Relaxed structures: SrMnSi

Films of SrMnSi with (100) faces were cut to different thicknesses. Each has the bulk's composition, and bare surfaces. Indices refer to the conventional cell of the ordered crystal (P4/nmm). The in-plane lattice was held at the bulk's, and all atoms relaxed.

The (100) surface of SrMnSi (P4/nmm), 3.9 Å film, spin-polarized, relaxed in PBEsol:
6
Lattice="3.9262 0 0 0 9.0024 0 0 0 14.9644" pbc="T T F"
Si 1.963 7.737 6.334
Sr 1.963 2.56 6.593
Mn 0 8.921 6.64
Mn 1.963 0.081 8.324
Sr 0 6.442 8.371
Si 0 1.266 8.63

The (100) surface of SrMnSi (P4/nmm), 5.9 Å film, spin-polarized, relaxed in PBEsol:
9
Lattice="3.9262 0 0 0 9.0024 0 0 0 16.9287" pbc="T T F"
Sr 1.963 2.194 6.066
Si 1.963 7.904 6.577
Mn 0 8.982 7.059
Mn 1.963 0.307 8.464
Si 0 1.88 8.464
Sr 0 6.156 8.464
Mn 0 8.982 9.87
Si 1.963 7.904 10.352
Sr 1.963 2.194 10.862

The (100) surface of SrMnSi (P4/nmm), 7.9 Å film, spin-polarized, relaxed in PBEsol:
12
Lattice="3.9262 0 0 0 9.0024 0 0 0 18.8931" pbc="T T F"
Sr 1.963 2.1 6.336
Si 1.963 7.948 6.796
Mn 0 8.92 7.381
Sr 0 5.867 8.117
Mn 1.963 0.271 8.849
Si 0 1.777 8.773
Mn 0 8.732 10.044
Si 1.963 7.226 10.12
Sr 1.963 3.135 10.776
Mn 1.963 0.083 11.512
Si 0 1.054 12.097
Sr 0 6.902 12.557
